Relaxed crystal structures

SrSnO2 (Pmmn), relaxed in HSE06+D3:
{"group": "Pmmn", "origin": 2, "cell": {"a": 3.667, "b": 6.061, "c": 7.171}, "sites": [["Sr", "2a", 0.25, 0.25, 0.1134], ["Sn", "2a", 0.25, 0.25, 0.6298], ["O", "4e", 0.25, 0.0142, 0.816]]}

Sr11CdSn12O24 (Amm2), relaxed in HSE06+D3:
{"group": "Amm2", "cell": {"a": 10.915, "b": 12.051, "c": 14.351}, "sites": [["Sr", "2a", 0, 0, 0.0567], ["Cd", "2a", 0, 0, 0.5468], ["Sr", "4c", 0.3323, 0, 0.0558], ["Sr", "4c", 0.3295, 0, 0.5529], ["Sr", "4e", 0.5, 0.2505, 0.4412], ["Sr", "8f", 0.1654, 0.2489, 0.442], ["Sn", "2a", 0, 0, 0.3127], ["Sn", "2a", 0, 0, 0.8142], ["Sn", "4c", 0.3332, 0, 0.3118], ["Sn", "4c", 0.3308, 0, 0.8132], ["Sn", "4e", 0.5, 0.2506, 0.183], ["Sn", "8f", 0.1578, 0.258, 0.1823], ["O", "4d", 0, 0.1155, 0.4075], ["O", "4d", 0, 0.1178, 0.9085], ["O", "8f", 0.3329, 0.1183, 0.405], ["O", "8f", 0.3322, 0.118, 0.9066], ["O", "4e", 0.5, 0.1318, 0.0904], ["O", "4e", 0.5, 0.1316, 0.5893], ["O", "8f", 0.1667, 0.1357, 0.0927], ["O", "8f", 0.1553, 0.1262, 0.5863]]}

Sr15In2Sn15O32 (Amm2), relaxed in HSE06+D3:
{"group": "Amm2", "cell": {"a": 14.53, "b": 12.026, "c": 14.367}, "sites": [["Sr", "2a", 0, 0, 0.0563], ["In", "2a", 0, 0, 0.5427], ["Sr", "2b", 0.5, 0, 0.057], ["Sr", "2b", 0.5, 0, 0.5567], ["Sr", "4c", 0.2494, 0, 0.0553], ["Sr", "4c", 0.2471, 0, 0.5522], ["Sr", "8f", 0.125, 0.2496, 0.441], ["Sr", "8f", 0.3758, 0.2491, 0.443], ["Sn", "2a", 0, 0, 0.3134], ["Sn", "2a", 0, 0, 0.8142], ["In", "2b", 0.5, 0, 0.3179], ["Sn", "2b", 0.5, 0, 0.8133], ["Sn", "4c", 0.2597, 0, 0.3124], ["Sn", "4c", 0.245, 0, 0.8127], ["Sn", "8f", 0.1159, 0.2631, 0.1811], ["Sn", "8f", 0.3696, 0.2465, 0.1852], ["O", "4d", 0, 0.1107, 0.4135], ["O", "4d", 0, 0.1181, 0.9085], ["O", "4e", 0.5, 0.1215, 0.4167], ["O", "4e", 0.5, 0.1177, 0.9064], ["O", "8f", 0.248, 0.1181, 0.4059], ["O", "8f", 0.2474, 0.1177, 0.9062], ["O", "8f", 0.1241, 0.1399, 0.0925], ["O", "8f", 0.1066, 0.1199, 0.5837], ["O", "8f", 0.3731, 0.1316, 0.0891], ["O", "8f", 0.3681, 0.1321, 0.5943]]}

Sr17In2Sn17O36 (Pm), relaxed in HSE06+D3:
{"group": "Pm", "cell": {"a": 9.403, "b": 10.918, "c": 13.968, "beta": 99.24}, "sites": [["In", "1a", 0.0579, 0, 0.029], ["In", "1b", 0.7419, 0.5, 0.6257], ["Sr", "1a", 0.408, 0, 0.706], ["Sr", "1a", 0.7486, 0, 0.3725], ["Sr", "2c", 0.0724, 0.3312, 0.0365], ["Sr", "2c", 0.4076, 0.3341, 0.7042], ["Sr", "2c", 0.743, 0.3346, 0.3723], ["Sr", "1b", 0.7561, 0.5, 0.1273], ["Sr", "1b", 0.0882, 0.5, 0.7928], ["Sr", "1b", 0.4277, 0.5, 0.464], ["Sr", "2c", 0.7572, 0.1666, 0.1274], ["Sr", "2c", 0.0902, 0.1662, 0.7941], ["Sr", "2c", 0.4292, 0.1663, 0.4642], ["Sn", "1a", 0.4246, 0, 0.2113], ["Sn", "1a", 0.7546, 0, 0.8743], ["Sn", "1a", 0.0878, 0, 0.5413], ["Sn", "2c", 0.4195, 0.3294, 0.2084], ["Sn", "2c", 0.7568, 0.3294, 0.8728], ["Sn", "2c", 0.0847, 0.3315, 0.542], ["Sn", "1b", 0.4117, 0.5, 0.9581], ["Sn", "1b", 0.0791, 0.5, 0.2905], ["Sn", "2c", 0.4001, 0.1537, 0.9654], ["Sn", "2c", 0.7474, 0.1744, 0.6266], ["Sn", "2c", 0.0862, 0.1537, 0.2792], ["O", "1a", 0.6272, 0, 0.1931], ["O", "1a", 0.9628, 0, 0.8706], ["O", "1a", 0.291, 0, 0.5269], ["O", "1a", 0.4735, 0, 0.3525], ["O", "1a", 0.8118, 0, 0.0161], ["O", "1a", 0.1306, 0, 0.6833], ["O", "2c", 0.6215, 0.3319, 0.1913], ["O", "2c", 0.9621, 0.3308, 0.8624], ["O", "2c", 0.2862, 0.3297, 0.5236], ["O", "2c", 0.4644, 0.3302, 0.3492], ["O", "2c", 0.7981, 0.3326, 0.0155], ["O", "2c", 0.1334, 0.3312, 0.6837], ["O", "1b", 0.209, 0.5, 0.9748], ["O", "1b", 0.529, 0.5, 0.639], ["O", "1b", 0.8763, 0.5, 0.3045], ["O", "1b", 0.034, 0.5, 0.1483], ["O", "1b", 0.3654, 0.5, 0.8174], ["O", "1b", 0.6977, 0.5, 0.4775], ["O", "2c", 0.1933, 0.1429, 0.9783], ["O", "2c", 0.5441, 0.1652, 0.6424], ["O", "2c", 0.8869, 0.1681, 0.3004], ["O", "2c", 0.0333, 0.1428, 0.1355], ["O", "2c", 0.363, 0.1661, 0.8244], ["O", "2c", 0.7066, 0.1659, 0.4846]]}

Sr19Ga2Sn19O40 (C2), relaxed in HSE06+D3:
{"group": "C2", "cell": {"a": 19.639, "b": 14.356, "c": 11.903, "beta": 112.25}, "sites": [["Ga", "2a", 0, 0.0182, 0], ["Ga", "2b", 0, 0.6704, 0.5], ["Sr", "2a", 0, 0.5567, 0], ["Sr", "4c", 0.0998, 0.0597, 0.8069], ["Sr", "4c", 0.1948, 0.0622, 0.5905], ["Sr", "4c", 0.2993, 0.0546, 0.3979], ["Sr", "4c", 0.4061, 0.0547, 0.2049], ["Sr", "2b", 0, 0.9389, 0.5], ["Sr", "2b", 0, 0.4428, 0.5], ["Sr", "4c", 0.0995, 0.937, 0.2951], ["Sr", "4c", 0.2057, 0.9471, 0.1075], ["Sr", "4c", 0.2993, 0.9526, 0.9034], ["Sr", "4c", 0.3974, 0.9433, 0.7025], ["Sn", "2a", 0, 0.8108, 0], ["Sn", "2a", 0, 0.316, 0], ["Sn", "4c", 0.0994, 0.8204, 0.8097], ["Sn", "4c", 0.1985, 0.8182, 0.6075], ["Sn", "4c", 0.3008, 0.8109, 0.4039], ["Sn", "4c", 0.4054, 0.8121, 0.1911], ["Sn", "2b", 0, 0.1855, 0.5], ["Sn", "4c", 0.0948, 0.167, 0.2244], ["Sn", "4c", 0.2214, 0.1962, 0.1069], ["Sn", "4c", 0.3037, 0.1918, 0.8945], ["Sn", "4c", 0.4034, 0.1867, 0.6841], ["O", "4c", 0.0712, 0.9172, 0.059], ["O", "4c", 0.1727, 0.9175, 0.8916], ["O", "4c", 0.2706, 0.9146, 0.6895], ["O", "4c", 0.3718, 0.9069, 0.4886], ["O", "4c", 0.4769, 0.9051, 0.2852], ["O", "4c", 0.5759, 0.9108, 0.0797], ["O", "4c", 0.672, 0.9045, 0.8834], ["O", "4c", 0.7744, 0.9017, 0.6879], ["O", "4c", 0.8734, 0.9095, 0.4899], ["O", "4c", 0.9732, 0.9129, 0.2829], ["O", "4c", 0.1314, 0.1213, 0.0856], ["O", "4c", 0.2246, 0.1015, 0.8163], ["O", "4c", 0.3225, 0.0984, 0.6065], ["O", "4c", 0.426, 0.0901, 0.4162], ["O", "4c", 0.5304, 0.0912, 0.2155], ["O", "4c", 0.6256, 0.0979, 0.0117], ["O", "4c", 0.7188, 0.0892, 0.8165], ["O", "4c", 0.8405, 0.0861, 0.6393], ["O", "4c", 0.9298, 0.091, 0.4042], ["O", "4c", 0.012, 0.0695, 0.1468]]}

Sr19In2Sn19O40 (C2), relaxed in HSE06+D3:
{"group": "C2", "cell": {"a": 12.037, "b": 14.351, "c": 19.168, "beta": 108.17}, "sites": [["In", "2a", 0, 0.0422, 0], ["In", "2b", 0, 0.6875, 0.5], ["Sr", "2a", 0, 0.556, 0], ["Sr", "4c", 0.0991, 0.0523, 0.1967], ["Sr", "4c", 0.2002, 0.0596, 0.3974], ["Sr", "4c", 0.3001, 0.059, 0.5966], ["Sr", "4c", 0.4004, 0.0575, 0.7988], ["Sr", "2b", 0, 0.9455, 0.5], ["Sr", "2b", 0, 0.4474, 0.5], ["Sr", "4c", 0.1012, 0.9456, 0.7002], ["Sr", "4c", 0.2007, 0.9408, 0.9], ["Sr", "4c", 0.3003, 0.9409, 0.0996], ["Sr", "4c", 0.4004, 0.9436, 0.3], ["Sn", "2a", 0, 0.8128, 0], ["Sn", "2a", 0, 0.3131, 0], ["Sn", "4c", 0.0991, 0.8118, 0.1999], ["Sn", "4c", 0.194, 0.8174, 0.3972], ["Sn", "4c", 0.2993, 0.8168, 0.605], ["Sn", "4c", 0.4015, 0.8137, 0.8028], ["Sn", "2b", 0, 0.1896, 0.5], ["Sn", "4c", 0.1022, 0.1873, 0.7026], ["Sn", "4c", 0.1903, 0.1805, 0.9074], ["Sn", "4c", 0.2842, 0.1809, 0.0944], ["Sn", "4c", 0.4041, 0.186, 0.3066], ["O", "4c", 0.1108, 0.913, 0], ["O", "4c", 0.217, 0.9048, 0.1976], ["O", "4c", 0.316, 0.9077, 0.3975], ["O", "4c", 0.4186, 0.9073, 0.6012], ["O", "4c", 0.5189, 0.9075, 0.8019], ["O", "4c", 0.6181, 0.9077, 0.0004], ["O", "4c", 0.7168, 0.9078, 0.199], ["O", "4c", 0.8178, 0.9129, 0.3997], ["O", "4c", 0.9198, 0.9144, 0.6024], ["O", "4c", 0.0198, 0.9057, 0.8022], ["O", "4c", 0.1626, 0.0836, 0.0845], ["O", "4c", 0.2791, 0.093, 0.292], ["O", "4c", 0.3762, 0.0887, 0.4962], ["O", "4c", 0.4815, 0.0919, 0.6997], ["O", "4c", 0.5901, 0.0924, 0.9007], ["O", "4c", 0.6895, 0.0923, 0.0993], ["O", "4c", 0.7804, 0.0942, 0.2992], ["O", "4c", 0.8838, 0.0963, 0.5032], ["O", "4c", 0.9872, 0.094, 0.7088], ["O", "4c", 0.0774, 0.083, 0.9151]]}

Sr19In2Sn19O40 (C2), relaxed in HSE06+D3:
{"group": "C2", "cell": {"a": 18.917, "b": 14.366, "c": 12.471, "beta": 111.64}, "sites": [["In", "2a", 0, 0.0374, 0], ["In", "2a", 0, 0.8104, 0], ["Sr", "2a", 0, 0.5593, 0], ["Sr", "4c", 0.0985, 0.0523, 0.8043], ["Sr", "4c", 0.1973, 0.058, 0.6015], ["Sr", "4c", 0.2967, 0.0576, 0.3998], ["Sr", "4c", 0.3981, 0.0557, 0.2008], ["Sr", "2b", 0, 0.9426, 0.5], ["Sr", "2b", 0, 0.4438, 0.5], ["Sr", "4c", 0.0986, 0.9415, 0.2977], ["Sr", "4c", 0.1977, 0.9404, 0.1005], ["Sr", "4c", 0.2995, 0.943, 0.9017], ["Sr", "4c", 0.3993, 0.9447, 0.7004], ["Sn", "2b", 0, 0.6848, 0.5], ["Sn", "2a", 0, 0.3166, 0], ["Sn", "4c", 0.0978, 0.812, 0.8044], ["Sn", "4c", 0.1995, 0.8157, 0.6007], ["Sn", "4c", 0.3012, 0.8148, 0.3985], ["Sn", "4c", 0.4022, 0.8134, 0.1974], ["Sn", "2b", 0, 0.1855, 0.5], ["Sn", "4c", 0.0947, 0.1825, 0.2809], ["Sn", "4c", 0.188, 0.1817, 0.0967], ["Sn", "4c", 0.2999, 0.1846, 0.9032], ["Sn", "4c", 0.4007, 0.1853, 0.6993], ["O", "4c", 0.0675, 0.9183, 0.0911], ["O", "4c", 0.1706, 0.9055, 0.896], ["O", "4c", 0.2701, 0.909, 0.6958], ["O", "4c", 0.3699, 0.9091, 0.4948], ["O", "4c", 0.4712, 0.907, 0.295], ["O", "4c", 0.5713, 0.9102, 0.0939], ["O", "4c", 0.6716, 0.906, 0.892], ["O", "4c", 0.772, 0.9073, 0.6932], ["O", "4c", 0.8711, 0.9092, 0.4937], ["O", "4c", 0.9707, 0.9062, 0.2939], ["O", "4c", 0.1148, 0.0854, 0.009], ["O", "4c", 0.2266, 0.0921, 0.8101], ["O", "4c", 0.326, 0.0939, 0.606], ["O", "4c", 0.4268, 0.092, 0.4076], ["O", "4c", 0.5286, 0.0904, 0.2095], ["O", "4c", 0.6301, 0.0899, 0.0041], ["O", "4c", 0.7356, 0.092, 0.8118], ["O", "4c", 0.8373, 0.0937, 0.6104], ["O", "4c", 0.9324, 0.092, 0.3996], ["O", "4c", 0.0279, 0.0859, 0.1814]]}

Sr19In2Sn19O40 (C2), relaxed in HSE06+D3:
{"group": "C2", "cell": {"a": 19.454, "b": 14.368, "c": 12.23, "beta": 112.65}, "sites": [["In", "2a", 0, 0.0451, 0], ["In", "2b", 0, 0.6837, 0.5], ["Sr", "2a", 0, 0.5598, 0], ["Sr", "4c", 0.1021, 0.0574, 0.794], ["Sr", "4c", 0.1974, 0.0612, 0.5885], ["Sr", "4c", 0.2995, 0.0546, 0.395], ["Sr", "4c", 0.4035, 0.0554, 0.202], ["Sr", "2b", 0, 0.9395, 0.5], ["Sr", "2b", 0, 0.4453, 0.5], ["Sr", "4c", 0.0983, 0.9401, 0.2957], ["Sr", "4c", 0.2043, 0.9427, 0.1068], ["Sr", "4c", 0.3, 0.9516, 0.9024], ["Sr", "4c", 0.3981, 0.943, 0.7013], ["Sn", "2a", 0, 0.8186, 0], ["Sn", "2a", 0, 0.3194, 0], ["Sn", "4c", 0.1015, 0.8192, 0.8072], ["Sn", "4c", 0.1984, 0.8178, 0.6046], ["Sn", "4c", 0.2989, 0.8115, 0.4059], ["Sn", "4c", 0.4035, 0.8128, 0.1956], ["Sn", "2b", 0, 0.1862, 0.5], ["Sn", "4c", 0.0947, 0.1726, 0.2408], ["Sn", "4c", 0.2087, 0.1947, 0.1035], ["Sn", "4c", 0.3029, 0.1912, 0.8953], ["Sn", "4c", 0.4017, 0.1858, 0.6879], ["O", "4c", 0.0714, 0.92, 0.0741], ["O", "4c", 0.1723, 0.9174, 0.8952], ["O", "4c", 0.2701, 0.9131, 0.6928], ["O", "4c", 0.3708, 0.9062, 0.492], ["O", "4c", 0.4755, 0.9055, 0.2881], ["O", "4c", 0.5748, 0.9135, 0.0856], ["O", "4c", 0.6718, 0.906, 0.8884], ["O", "4c", 0.7741, 0.9029, 0.6912], ["O", "4c", 0.8722, 0.9101, 0.4938], ["O", "4c", 0.971, 0.9109, 0.2885], ["O", "4c", 0.1171, 0.1202, 0.0874], ["O", "4c", 0.2272, 0.0993, 0.8074], ["O", "4c", 0.3249, 0.0946, 0.6016], ["O", "4c", 0.4237, 0.0857, 0.4053], ["O", "4c", 0.53, 0.0923, 0.2119], ["O", "4c", 0.6266, 0.0979, 0.0094], ["O", "4c", 0.7272, 0.0902, 0.8234], ["O", "4c", 0.8384, 0.0884, 0.6336], ["O", "4c", 0.9282, 0.0912, 0.4097], ["O", "4c", 0.0095, 0.0795, 0.1699]]}

Sr19In2Sn19O40 (P1), relaxed in HSE06+D3:
{"group": "P1", "cell": {"a": 10.482, "b": 12.29, "c": 12.735, "alpha": 72.37, "beta": 78.68, "gamma": 78}, "sites": [["Sr", "1a", 0, 0, 0], ["Sr", "1a", 0.0002, 0.1949, 0.7251], ["Sr", "1a", 0.1053, 0.0804, 0.2212], ["Sr", "1a", 0.1283, 0.3095, 0.9342], ["Sr", "1a", 0.2233, 0.1779, 0.4361], ["Sr", "1a", 0.2288, 0.3842, 0.1536], ["Sr", "1a", 0.2635, 0.5134, 0.3419], ["Sr", "1a", 0.3261, 0.2925, 0.6327], ["Sr", "1a", 0.4074, 0.5967, 0.5299], ["Sr", "1a", 0.4803, 0.3626, 0.8199], ["Sr", "1a", 0.4986, 0.4997, 0.0061], ["Sr", "1a", 0.5037, 0.7206, 0.7264], ["Sr", "1a", 0.6015, 0.5788, 0.2243], ["Sr", "1a", 0.62, 0.8094, 0.9408], ["Sr", "1a", 0.7296, 0.8882, 0.1518], ["Sr", "1a", 0.731, 0.7015, 0.4295], ["Sr", "1a", 0.7592, 0.0341, 0.3263], ["Sr", "1a", 0.9107, 0.0833, 0.5195], ["Sr", "1a", 0.9725, 0.838, 0.8313], ["In", "1a", 0.4744, 0.146, 0.1041], ["In", "1a", 0.7932, 0.8172, 0.6503], ["Sn", "1a", 0.0322, 0.7983, 0.2836], ["Sn", "1a", 0.0661, 0.5202, 0.657], ["Sn", "1a", 0.1082, 0.8329, 0.5039], ["Sn", "1a", 0.2298, 0.5928, 0.8499], ["Sn", "1a", 0.2509, 0.7395, 0.0516], ["Sn", "1a", 0.2715, 0.9753, 0.7329], ["Sn", "1a", 0.3544, 0.0703, 0.9455], ["Sn", "1a", 0.3799, 0.8229, 0.2275], ["Sn", "1a", 0.4618, 0.9231, 0.441], ["Sn", "1a", 0.5089, 0.285, 0.3004], ["Sn", "1a", 0.6009, 0.0513, 0.6526], ["Sn", "1a", 0.6576, 0.3679, 0.4976], ["Sn", "1a", 0.6984, 0.0881, 0.868], ["Sn", "1a", 0.7516, 0.2387, 0.0385], ["Sn", "1a", 0.7739, 0.5039, 0.6907], ["Sn", "1a", 0.8184, 0.5546, 0.9189], ["Sn", "1a", 0.8795, 0.3269, 0.214], ["Sn", "1a", 0.96, 0.409, 0.445], ["Sn", "1a", 0.9806, 0.6394, 0.1219], ["O", "1a", 0.0591, 0.7866, 0.0186], ["O", "1a", 0.0603, 0.293, 0.1329], ["O", "1a", 0.0892, 0.3546, 0.741], ["O", "1a", 0.0893, 0.9941, 0.8135], ["O", "1a", 0.1118, 0.3818, 0.3343], ["O", "1a", 0.1227, 0.0025, 0.4259], ["O", "1a", 0.1626, 0.0985, 0.0169], ["O", "1a", 0.1757, 0.5923, 0.1494], ["O", "1a", 0.2163, 0.5006, 0.5429], ["O", "1a", 0.232, 0.1305, 0.6331], ["O", "1a", 0.2855, 0.4353, 0.9519], ["O", "1a", 0.3387, 0.2293, 0.8387], ["O", "1a", 0.3397, 0.6757, 0.9187], ["O", "1a", 0.3779, 0.3112, 0.4311], ["O", "1a", 0.3805, 0.2111, 0.2423], ["O", "1a", 0.3841, 0.5692, 0.735], ["O", "1a", 0.3928, 0.6611, 0.3214], ["O", "1a", 0.4514, 0.4493, 0.2054], ["O", "1a", 0.4912, 0.7631, 0.5326], ["O", "1a", 0.5179, 0.3869, 0.6204], ["O", "1a", 0.56, 0.7917, 0.1413], ["O", "1a", 0.566, 0.2994, 0.0033], ["O", "1a", 0.6075, 0.8805, 0.7391], ["O", "1a", 0.6231, 0.8907, 0.3358], ["O", "1a", 0.6368, 0.5371, 0.4211], ["O", "1a", 0.662, 0.6008, 0.0248], ["O", "1a", 0.6687, 0.5236, 0.834], ["O", "1a", 0.6765, 0.0939, 0.1347], ["O", "1a", 0.7204, 0.9834, 0.5328], ["O", "1a", 0.7366, 0.6753, 0.6224], ["O", "1a", 0.7741, 0.0747, 0.7099], ["O", "1a", 0.786, 0.928, 0.9483], ["O", "1a", 0.8171, 0.7206, 0.8251], ["O", "1a", 0.8364, 0.1712, 0.9041], ["O", "1a", 0.8936, 0.717, 0.2483], ["O", "1a", 0.8977, 0.1689, 0.3174], ["O", "1a", 0.9412, 0.8157, 0.4367], ["O", "1a", 0.9458, 0.9569, 0.2023], ["O", "1a", 0.973, 0.8713, 0.6325], ["O", "1a", 0.9918, 0.2468, 0.5329]]}
